Relaxed structures from a DFT study of the bcc Mo(110) / about 10 Å of melt-quenched TaN / fcc Cu(111) junction

They can include metastable forms and reference structures, such as a clean host or a free molecule. Learned potentials proposed many of the starting structures, and made any amorphous part.

One of the parted halves (Cu14Mo55N32Ta32), relaxed in r2SCAN with the first 22 atoms held:
133
Lattice="6.7783 0 0 -0.1807 11.4158 0 0 0 43" pbc="T T F"
Mo 2.149 0.519 6.5
Mo 6.446 1.557 6.5
Mo 3.964 2.595 6.5
Mo 1.483 3.632 6.5
Mo 5.78 4.67 6.5
Mo 3.299 5.708 6.5
Mo 0.818 6.746 6.5
Mo 5.115 7.783 6.5
Mo 2.633 8.821 6.5
Mo 0.152 9.859 6.5
Mo 4.449 10.897 6.5
Mo 0 0 8.729
Mo 4.297 1.038 8.729
Mo 1.816 2.076 8.729
Mo 6.113 3.113 8.729
Mo 3.632 4.151 8.729
Mo 1.15 5.189 8.729
Mo 5.447 6.227 8.729
Mo 2.966 7.265 8.729
Mo 0.485 8.302 8.729
Mo 4.782 9.34 8.729
Mo 2.301 10.378 8.729
Mo 5.763 4.66 10.945
Mo 3.294 5.704 10.947
Mo 2.154 0.508 10.964
Mo 6.448 1.551 10.972
Mo 3.954 2.576 10.959
Mo 1.474 3.616 10.958
Mo 0.814 6.752 10.954
Mo 5.129 7.797 10.959
Mo 2.641 8.822 10.958
Mo 0.162 9.874 10.961
Mo 4.457 10.898 10.974
Mo 1.124 5.186 13.138
Mo 4.311 1.02 13.214
Mo 1.814 2.066 13.212
Mo 6.068 3.087 13.174
Mo 3.602 4.15 13.173
Mo 5.42 6.217 13.153
Mo 2.997 7.307 13.169
Mo 0.533 8.334 13.179
Mo 4.785 9.367 13.192
Mo 2.33 10.36 13.227
Mo -0.17 11.411 13.23
Mo 0.914 6.741 15.225
Mo 1.296 3.618 15.321
Mo 5.171 7.833 15.302
Mo 2.192 0.411 15.436
Mo 4.032 2.615 15.428
Mo 5.714 4.841 15.433
Mo 3.223 5.635 15.449
Mo 0.154 9.89 15.438
Mo 6.47 1.488 15.517
Mo 2.738 8.707 15.628
Mo 4.499 10.961 15.612
N 2.84 3.89 16.523
N 6.206 6.536 16.692
N 0.473 2.845 17.195
Ta 2.307 1.984 17.59
Ta 0.476 8.121 17.618
Ta 4.339 7.287 17.799
Ta 5.469 2.19 17.945
Ta 0.176 4.976 17.911
N 2.526 8.158 17.895
Ta 2.247 10.379 17.955
Ta 3.856 4.502 18.142
Ta 5.487 10.645 18.18
N 1.947 4.55 18.99
N 0.531 9.753 19.018
N 1.938 0.72 19.088
N 5.714 3.973 19.191
N 0.291 6.668 19.278
N 3.847 10.248 19.292
N 5.903 0.909 19.607
Ta 2.337 6.631 19.606
N 4.378 7.552 19.945
Ta 3.736 0.743 20.126
Ta 5.374 5.747 20.277
Ta 6.316 8.407 20.343
Ta 0.525 11.212 20.531
Ta 5.836 2.736 20.808
Ta 2.654 4.001 20.823
Ta 3.456 9.184 21.094
N 2.435 10.976 21.537
N 0.857 3.053 21.552
N 4.576 4.272 21.599
N 2.134 5.758 21.598
N 5.306 9.809 21.697
N 6.382 6.912 21.865
N 4.5 1.471 21.974
Ta 2.206 1.604 22.455
N 3.677 7.616 22.542
N 0.527 0.318 22.619
Ta 1.542 7.462 22.687
Ta 0.921 4.716 23.111
Ta 3.848 5.625 23.082
Ta 5.475 8.239 23.145
Ta 5.383 0.03 23.162
N 2.709 3.702 23.33
Ta 1.684 10.254 23.366
Ta 4.576 2.816 23.54
N 5.731 4.46 23.961
N 3.694 10.548 24.17
N 2.08 8.432 24.573
N 5.582 1.508 24.763
N 3.734 5.592 25.141
N 0.998 4.931 25.217
Ta 5.893 6.096 25.194
N 5.168 8.034 25.171
Ta 3.066 0.891 25.251
N 1.473 2.139 25.33
N 1.38 10.789 25.442
Ta 2.064 6.683 25.523
Ta 6.559 3.27 25.654
Ta 2.725 3.808 25.726
Ta 0.188 8.945 25.706
Ta 3.753 9.312 25.757
Ta 0.037 0.499 26.074
N 5.468 10.377 26.144
Cu 5.552 4.939 27.619
Cu 0.495 6.76 27.638
Cu 2.06 10.699 27.616
Cu 1.795 1.829 27.688
Cu 2.496 8.232 27.745
Cu 4.183 0.909 27.798
Cu 3.127 5.776 27.832
Cu 4.931 7.499 27.775
Cu 3.767 3.317 27.948
Cu 1.212 4.265 27.923
Cu 6.119 2.469 28.023
Cu 4.527 9.954 28.179
Cu 0.13 9.12 28.345
Cu 6.686 0.136 28.587

One of the parted halves (Cu56), relaxed in r2SCAN with the first 28 atoms held:
56
Lattice="6.7783 0 0 -0.1807 11.4158 0 0 0 43" pbc="T T F"
Cu 6.44 0.302 34.188
Cu 4.006 1.117 34.188
Cu 1.572 1.933 34.188
Cu 5.917 2.748 34.188
Cu 3.483 3.564 34.188
Cu 1.05 4.379 34.188
Cu 5.394 5.194 34.188
Cu 2.96 6.01 34.188
Cu 0.527 6.825 34.188
Cu 4.871 7.641 34.188
Cu 2.438 8.456 34.188
Cu 0.004 9.271 34.188
Cu 4.348 10.087 34.188
Cu 1.915 10.902 34.188
Cu 5.009 0.068 36.253
Cu 2.576 0.883 36.253
Cu 0.142 1.698 36.253
Cu 4.486 2.514 36.253
Cu 2.053 3.329 36.253
Cu 6.397 4.145 36.253
Cu 3.963 4.96 36.253
Cu 1.53 5.775 36.253
Cu 5.874 6.591 36.253
Cu 3.441 7.406 36.253
Cu 1.007 8.222 36.253
Cu 5.351 9.037 36.253
Cu 2.918 9.853 36.253
Cu 0.484 10.668 36.253
Cu 2.508 0.774 30.096
Cu 0.074 1.59 30.098
Cu 4.418 2.405 30.097
Cu 1.984 3.22 30.097
Cu 6.33 4.036 30.097
Cu 3.895 4.851 30.096
Cu 1.462 5.667 30.096
Cu 5.806 6.482 30.095
Cu 3.373 7.297 30.096
Cu 0.939 8.113 30.096
Cu 5.283 8.928 30.097
Cu 2.85 9.743 30.096
Cu 0.416 10.559 30.098
Cu 4.759 11.374 30.098
Cu 1.081 0.541 32.139
Cu 5.427 1.357 32.139
Cu 2.993 2.172 32.139
Cu 0.559 2.988 32.139
Cu 4.904 3.803 32.139
Cu 2.47 4.618 32.139
Cu 0.037 5.434 32.139
Cu 4.381 6.249 32.138
Cu 1.947 7.064 32.138
Cu 6.292 7.88 32.139
Cu 3.858 8.695 32.139
Cu 1.424 9.511 32.139
Cu 5.768 10.326 32.139
Cu 3.335 11.142 32.139
